Relaxed point defects in MgWO4 (P2/c)

Each is one defect in a periodic cell, named by the atoms that it adds and removes. Nearby atoms may have rearranged, and its site needn't be the most stable one. Unless it was free, the lattice is the bulk crystal's, which may come from another functional.

One interstitial Mg atom (Mg41O160W40, charge +2), relaxed in r2SCAN:
241
Lattice="-14.116 0 4.8702 -4.4999 0 -14.7849 -9.308 -11.3732 -4.9573" pbc="T T T"
Mg -13.823 -10.386 -18.508
O -15.164 -9.148 -17.62
O -12.514 -7.921 -16.959
O -17.39 -10.696 -16.818
O -12.708 -10.679 -16.789
W -16.199 -9.582 -16.074
Mg -13.845 -6.658 -16.059
W -11.512 -9.57 -16.042
O -24.366 -10.672 -15.332
O -19.676 -10.67 -15.331
O -14.994 -10.684 -15.335
O -10.312 -4.983 -15.3
O -15.172 -7.931 -15.152
O -19.883 -7.914 -15.148
O -10.51 -7.921 -15.124
O -17.216 -9.162 -14.525
O -21.913 -9.133 -14.523
O -12.545 -9.139 -14.498
O -7.837 -3.489 -14.482
O -17.421 -6.453 -14.39
O -12.742 -6.382 -14.33
Mg -23.247 -10.383 -13.606
Mg -18.57 -10.402 -13.607
Mg -13.893 -10.383 -13.607
W -20.948 -7.519 -13.604
W -16.191 -7.521 -13.609
W -11.545 -7.494 -13.582
Mg -13.862 -4.729 -13.595
Mg -9.213 -4.722 -13.565
W -11.542 -1.798 -13.573
W -6.87 -1.814 -13.567
O -15.032 -6.37 -12.865
O -19.719 -6.451 -12.824
O -10.349 -6.384 -12.834
O -10.342 -0.687 -12.838
O -5.662 -0.704 -12.847
O -19.923 -9.162 -12.688
O -24.595 -9.139 -12.715
O -15.227 -9.134 -12.69
O -10.539 -9.141 -12.66
O -15.202 -3.398 -12.695
O -10.545 -3.448 -12.659
O -21.967 -7.929 -12.061
O -17.257 -7.915 -12.065
O -12.576 -7.923 -12.036
O -12.579 -2.216 -12.029
O -7.896 -2.23 -12.036
O -22.145 -10.684 -11.877
O -17.464 -10.67 -11.882
O -12.773 -10.672 -11.881
O -22.119 -4.964 -11.907
O -17.445 -4.978 -11.9
O -12.778 -4.981 -11.86
O -8.088 -4.989 -11.847
Mg -23.295 -6.657 -11.154
W -20.939 -9.581 -11.139
W -11.575 -9.57 -11.124
W -16.281 -9.55 -11.14
Mg -18.601 -6.729 -11.11
Mg -13.91 -6.658 -11.135
Mg -9.236 -6.659 -11.109
W -20.899 -3.91 -11.124
W -16.301 -3.86 -11.099
W -11.575 -3.875 -11.113
W -6.888 -3.885 -11.103
Mg -9.238 -0.973 -11.114
Mg -4.561 -0.967 -11.109
Mg -13.86 -0.944 -11.062
O -24.431 -10.678 -10.423
O -19.749 -10.695 -10.394
O -15.08 -10.656 -10.403
O -19.734 -5.037 -10.395
O -15.072 -4.96 -10.413
O -10.381 -4.988 -10.372
O -19.958 -2.242 -10.284
O -19.948 -7.941 -10.221
O -15.261 -7.901 -10.222
O -10.573 -7.923 -10.205
O -15.278 -2.215 -10.229
O -10.575 -2.227 -10.197
O -5.893 -2.233 -10.201
O -21.975 -9.147 -9.593
O -17.301 -9.12 -9.594
O -12.611 -9.134 -9.584
O -17.323 -3.464 -9.596
O -7.923 -3.457 -9.563
O -12.612 -3.442 -9.57
O -22.173 -6.387 -9.435
O -17.488 -6.364 -9.422
O -12.804 -6.379 -9.406
O -8.117 -6.39 -9.385
O -17.482 -0.694 -9.401
O -12.789 -0.677 -9.366
O -8.13 -0.701 -9.395
O -3.442 -0.684 -9.382
Mg -23.317 -10.385 -8.704
Mg -18.631 -10.39 -8.687
Mg -13.989 -10.341 -8.673
W -20.988 -7.501 -8.678
W -16.286 -7.47 -8.677
W -11.605 -7.491 -8.667
Mg -18.646 -4.741 -8.653
Mg -13.937 -4.707 -8.669
W -16.272 -1.788 -8.652
W -6.931 -1.807 -8.656
Mg -9.262 -4.718 -8.649
W -11.593 -1.807 -8.642
O -19.782 -6.394 -7.937
O -15.091 -6.357 -7.939
O -10.407 -6.389 -7.914
O -15.082 -0.684 -7.917
O -10.394 -0.701 -7.903
O -5.735 -0.678 -7.932
O -10.608 -9.156 -7.751
O -19.967 -9.148 -7.76
O -15.289 -9.106 -7.758
O -19.975 -3.457 -7.785
O -15.298 -3.449 -7.773
O -10.601 -3.457 -7.735
O -5.912 -3.442 -7.728
O -22.009 -7.926 -7.135
O -17.319 -7.893 -7.13
O -12.639 -7.93 -7.122
O -7.951 -7.924 -7.093
O -17.32 -2.224 -7.127
O -12.631 -2.232 -7.097
O -7.949 -2.228 -7.101
O -22.197 -10.677 -6.966
O -12.836 -10.692 -6.965
O -17.512 -10.643 -6.964
O -17.522 -4.983 -6.945
O -12.832 -4.994 -6.94
O -8.142 -4.988 -6.926
W -20.992 -9.571 -6.218
W -11.648 -9.571 -6.21
W -16.32 -9.53 -6.214
Mg -18.669 -6.663 -6.21
Mg -13.97 -6.663 -6.217
Mg -9.288 -6.659 -6.19
W -16.32 -3.874 -6.214
W -11.636 -3.884 -6.195
W -6.949 -3.875 -6.185
Mg -13.963 -0.966 -6.189
Mg -9.286 -0.973 -6.184
Mg -4.664 -0.944 -6.236
O -24.488 -10.685 -5.498
O -19.804 -10.692 -5.463
O -10.442 -10.677 -5.462
O -15.128 -10.643 -5.463
O -19.807 -4.994 -5.487
O -15.117 -4.983 -5.482
O -10.435 -4.989 -5.451
O -5.746 -4.981 -5.437
O -20.001 -7.93 -5.306
O -15.321 -7.893 -5.297
O -10.631 -7.926 -5.294
O -15.32 -2.224 -5.301
O -10.628 -2.23 -5.262
O -5.946 -2.216 -5.269
O -22.032 -9.156 -4.677
O -17.35 -9.106 -4.67
O -12.673 -9.148 -4.668
O -17.341 -3.449 -4.655
O -7.985 -9.142 -4.638
O -12.665 -3.457 -4.642
O -7.979 -3.448 -4.639
O -17.549 -6.357 -4.488
O -12.858 -6.394 -4.491
O -8.175 -6.384 -4.464
O -12.862 -0.704 -4.45
O -8.183 -0.687 -4.46
O -3.599 -0.609 -4.495
Mg -23.379 -10.386 -3.778
Mg -18.651 -10.34 -3.756
W -21.035 -7.491 -3.761
W -16.354 -7.47 -3.75
W -11.652 -7.501 -3.75
Mg -18.703 -4.707 -3.758
Mg -13.994 -4.741 -3.774
W -16.368 -1.788 -3.776
Mg -14.008 -10.39 -3.741
W -6.979 -7.494 -3.716
Mg -9.311 -4.722 -3.733
Mg -4.661 -4.728 -3.703
W -11.654 -1.815 -3.731
W -6.983 -1.798 -3.726
W -2.574 -1.804 -3.715
O -19.837 -6.379 -3.022
O -15.152 -6.364 -3.006
O -10.467 -6.387 -2.993
O -5.782 -6.381 -2.969
O -15.158 -0.693 -3.028
O -10.461 -0.711 -2.976
O -5.801 -0.674 -2.973
O -20.028 -9.134 -2.843
O -15.338 -9.119 -2.833
O -15.316 -3.464 -2.832
O -10.687 -3.489 -2.816
O -5.978 -3.446 -2.803
O -17.379 -7.901 -2.206
O -12.691 -7.942 -2.208
O -17.362 -2.214 -2.199
O -8.011 -2.225 -2.177
O -3.416 -2.223 -2.153
O -22.268 -10.685 -2.06
O -12.682 -2.243 -2.144
O -17.56 -10.655 -2.025
O -17.568 -4.96 -2.015
O -12.905 -5.038 -2.032
O -8.212 -4.983 -1.998
W -21.065 -9.57 -1.304
W -16.359 -9.55 -1.288
Mg -18.73 -6.658 -1.293
Mg -14.038 -6.733 -1.32
W -16.339 -3.859 -1.329
W -11.74 -3.911 -1.303
W -7.012 -3.873 -1.257
Mg -14.031 -0.908 -1.349
Mg -9.292 -0.922 -1.29
Mg -4.732 -0.922 -1.223
O -15.195 -4.976 -0.526
O -10.521 -4.965 -0.521
O -20.064 -7.923 -0.392
O -10.609 -2.225 -0.359
O -15.379 -2.207 -0.329
O -6.013 -2.225 -0.336
O -12.768 -3.507 0.289
O -17.438 -3.396 0.268
O -8.046 -3.447 0.29
O -17.607 -6.37 0.437
O -12.879 -0.842 0.479
O -8.224 -0.674 0.459
O -3.564 -0.71 0.464
Mg -14.067 -5.017 1.176
Mg -14.07 -2.316 1.176
W -11.449 -1.805 1.203
O -15.26 -0.84 1.877
O -10.425 -0.609 1.982
O -15.374 -3.503 2.069
O -12.761 -2.208 2.686
Mg -14.11 -0.909 3.704

One Mg vacancy (Mg39O160W40, charge -2), relaxed in r2SCAN:
239
Lattice="-14.116 0 4.8702 -4.4999 0 -14.7849 -9.308 -11.3732 -4.9573" pbc="T T T"
O -15.206 -9.079 -17.565
O -12.485 -7.913 -16.946
O -17.394 -10.678 -16.797
O -12.626 -10.755 -16.685
W -16.164 -9.563 -16.088
W -11.514 -9.577 -16.062
Mg -13.847 -6.675 -16.062
O -24.368 -10.678 -15.356
O -19.682 -10.678 -15.331
O -14.987 -10.668 -15.296
O -10.315 -4.984 -15.296
O -19.879 -7.92 -15.164
O -15.189 -7.908 -15.137
O -10.481 -7.889 -15.103
O -21.908 -9.148 -14.527
O -17.219 -9.124 -14.501
O -12.529 -9.132 -14.488
O -7.878 -3.495 -14.491
O -17.43 -6.368 -14.335
O -12.738 -6.376 -14.328
Mg -23.275 -10.406 -13.633
Mg -18.545 -10.391 -13.62
Mg -13.873 -10.394 -13.598
W -20.91 -7.496 -13.619
W -16.244 -7.504 -13.61
W -11.534 -7.493 -13.594
Mg -13.891 -4.731 -13.589
Mg -9.205 -4.734 -13.56
W -11.548 -1.805 -13.578
W -6.873 -1.819 -13.571
O -19.71 -6.389 -12.872
O -15.032 -6.402 -12.856
O -10.347 -6.381 -12.82
O -5.722 -0.785 -12.771
O -10.353 -0.698 -12.828
O -24.588 -9.141 -12.742
O -19.897 -9.143 -12.704
O -15.218 -9.146 -12.668
O -10.53 -9.138 -12.656
O -15.227 -3.461 -12.688
O -10.547 -3.458 -12.669
O -21.937 -7.92 -12.072
O -17.26 -7.923 -12.044
O -12.572 -7.922 -12.038
O -7.921 -2.277 -12.016
O -12.579 -2.23 -12.031
O -22.125 -10.675 -11.913
O -17.451 -10.681 -11.881
O -12.769 -10.676 -11.865
O -22.141 -4.997 -11.91
O -17.454 -4.986 -11.88
O -12.772 -4.988 -11.866
O -8.093 -5.02 -11.835
W -20.933 -9.569 -11.161
Mg -23.288 -6.655 -11.178
Mg -4.539 -0.918 -11.155
W -16.253 -9.568 -11.137
W -11.573 -9.558 -11.119
Mg -18.593 -6.657 -11.149
Mg -13.912 -6.674 -11.136
Mg -9.235 -6.674 -11.102
W -20.944 -3.889 -11.15
W -16.244 -3.886 -11.125
W -11.573 -3.881 -11.119
W -6.902 -3.886 -11.113
Mg -13.935 -0.971 -11.122
Mg -9.212 -0.971 -11.116
O -19.737 -10.681 -10.413
O -15.059 -10.678 -10.383
O -24.383 -10.646 -10.423
O -19.744 -5.005 -10.414
O -15.053 -5.02 -10.403
O -10.375 -4.987 -10.372
O -19.932 -7.92 -10.244
O -15.256 -7.925 -10.212
O -10.575 -7.922 -10.2
O -19.952 -2.255 -10.245
O -15.226 -2.277 -10.222
O -10.568 -2.23 -10.208
O -5.884 -2.227 -10.196
O -21.96 -9.148 -9.613
O -17.292 -9.148 -9.587
O -12.616 -9.138 -9.582
O -17.272 -3.497 -9.58
O -12.599 -3.458 -9.569
O -7.919 -3.461 -9.55
O -17.425 -0.785 -9.467
O -22.169 -6.393 -9.444
O -17.489 -6.394 -9.419
O -12.8 -6.381 -9.418
O -8.114 -6.402 -9.382
O -12.794 -0.698 -9.41
O -8.112 -0.697 -9.384
O -3.439 -0.713 -9.36
Mg -23.32 -10.394 -8.709
Mg -18.631 -10.405 -8.684
Mg -13.942 -10.394 -8.659
W -20.971 -7.502 -8.698
W -16.291 -7.502 -8.67
Mg -18.631 -4.727 -8.684
Mg -13.941 -4.734 -8.677
W -16.274 -1.819 -8.667
W -11.599 -1.805 -8.66
W -6.905 -1.809 -8.655
W -11.613 -7.493 -8.644
Mg -9.255 -4.731 -8.649
O -19.774 -6.394 -7.949
O -15.094 -6.393 -7.924
O -10.409 -6.377 -7.91
O -15.064 -0.703 -7.933
O -10.398 -0.695 -7.919
O -5.716 -0.702 -7.891
O -19.97 -9.148 -7.781
O -15.302 -9.148 -7.755
O -19.99 -3.497 -7.787
O -10.618 -9.132 -7.75
O -15.268 -3.495 -7.747
O -10.596 -3.455 -7.744
O -5.912 -3.454 -7.727
O -22.007 -7.925 -7.156
O -17.33 -7.92 -7.124
O -12.666 -7.889 -7.135
O -7.957 -7.908 -7.101
O -17.311 -2.255 -7.123
O -12.628 -2.223 -7.11
O -7.945 -2.232 -7.098
O -22.203 -10.678 -6.985
O -17.525 -10.681 -6.955
O -17.519 -5.005 -6.953
O -12.879 -10.646 -6.945
O -12.832 -4.984 -6.942
O -8.147 -4.992 -6.921
W -21.009 -9.568 -6.231
W -16.33 -9.569 -6.206
W -11.632 -9.577 -6.176
Mg -18.67 -6.657 -6.219
Mg -13.975 -6.655 -6.19
Mg -9.3 -6.675 -6.177
W -16.318 -3.889 -6.218
W -11.632 -3.876 -6.2
W -6.955 -3.873 -6.185
Mg -13.988 -0.953 -6.206
Mg -9.285 -0.972 -6.196
Mg -4.6 -0.967 -6.17
O -10.521 -10.756 -5.553
O -24.494 -10.676 -5.502
O -19.811 -10.681 -5.487
O -15.138 -10.675 -5.454
O -19.808 -4.986 -5.487
O -15.122 -4.997 -5.458
O -10.435 -4.985 -5.454
O -5.748 -4.974 -5.44
O -20.002 -7.923 -5.324
O -15.325 -7.92 -5.296
O -10.662 -7.913 -5.293
O -15.312 -2.236 -5.298
O -10.627 -2.228 -5.282
O -5.949 -2.224 -5.261
O -22.044 -9.146 -4.699
O -17.365 -9.143 -4.664
O -7.941 -9.08 -4.672
O -17.344 -3.466 -4.661
O -12.663 -3.454 -4.651
O -12.674 -9.142 -4.626
O -7.985 -3.454 -4.634
O -17.552 -6.389 -4.496
O -12.875 -6.381 -4.467
O -8.176 -6.376 -4.459
O -12.856 -0.697 -4.484
O -8.182 -0.698 -4.464
O -3.495 -0.7 -4.443
Mg -23.39 -10.394 -3.77
W -21.018 -7.504 -3.758
Mg -18.694 -4.714 -3.767
W -16.35 -1.811 -3.759
Mg -18.717 -10.391 -3.748
Mg -13.987 -10.406 -3.735
W -16.352 -7.496 -3.749
W -11.672 -7.507 -3.72
W -6.975 -7.507 -3.734
Mg -14.002 -4.724 -3.745
Mg -9.323 -4.73 -3.727
Mg -4.645 -4.724 -3.708
W -11.664 -1.807 -3.736
W -6.983 -1.807 -3.717
O -19.832 -6.368 -3.033
O -15.164 -6.381 -3.002
O -10.471 -6.376 -2.994
O -5.772 -6.381 -2.987
O -15.152 -0.7 -3.01
O -10.465 -0.698 -2.99
O -5.791 -0.697 -2.969
O -20.043 -9.124 -2.866
O -15.354 -9.148 -2.841
O -15.342 -3.461 -2.833
O -10.661 -3.454 -2.819
O -5.984 -3.454 -2.802
O -17.383 -7.92 -2.204
O -12.739 -7.89 -2.178
O -17.38 -2.235 -2.204
O -12.698 -2.224 -2.192
O -8.02 -2.229 -2.171
O -3.334 -2.236 -2.155
O -22.275 -10.668 -2.072
O -17.58 -10.678 -2.037
O -17.577 -4.99 -2.041
O -12.899 -4.974 -2.013
O -8.211 -4.985 -1.999
W -21.098 -9.563 -1.279
W -16.381 -9.571 -1.291
Mg -18.721 -6.65 -1.308
Mg -14.042 -6.65 -1.275
W -16.381 -3.878 -1.291
W -11.692 -3.873 -1.269
W -7.015 -3.876 -1.253
Mg -14.046 -0.967 -1.283
Mg -9.362 -0.972 -1.257
Mg -4.659 -0.953 -1.248
O -15.185 -4.99 -0.542
O -10.499 -4.992 -0.532
O -20.024 -7.89 -0.405
O -15.382 -2.235 -0.379
O -10.701 -2.232 -0.356
O -6.019 -2.223 -0.344
O -17.42 -3.461 0.251
O -12.734 -3.454 0.274
O -8.051 -3.455 0.291
O -17.599 -6.381 0.419
O -12.93 -0.702 0.437
O -8.248 -0.695 0.466
O -3.583 -0.703 0.48
Mg -14.069 -4.714 1.184
W -16.413 -1.811 1.176
W -11.742 -1.809 1.202
O -15.208 -0.713 1.906
O -10.535 -0.697 1.931
O -15.418 -3.466 2.079
O -12.763 -2.227 2.743
Mg -14.107 -0.918 3.702
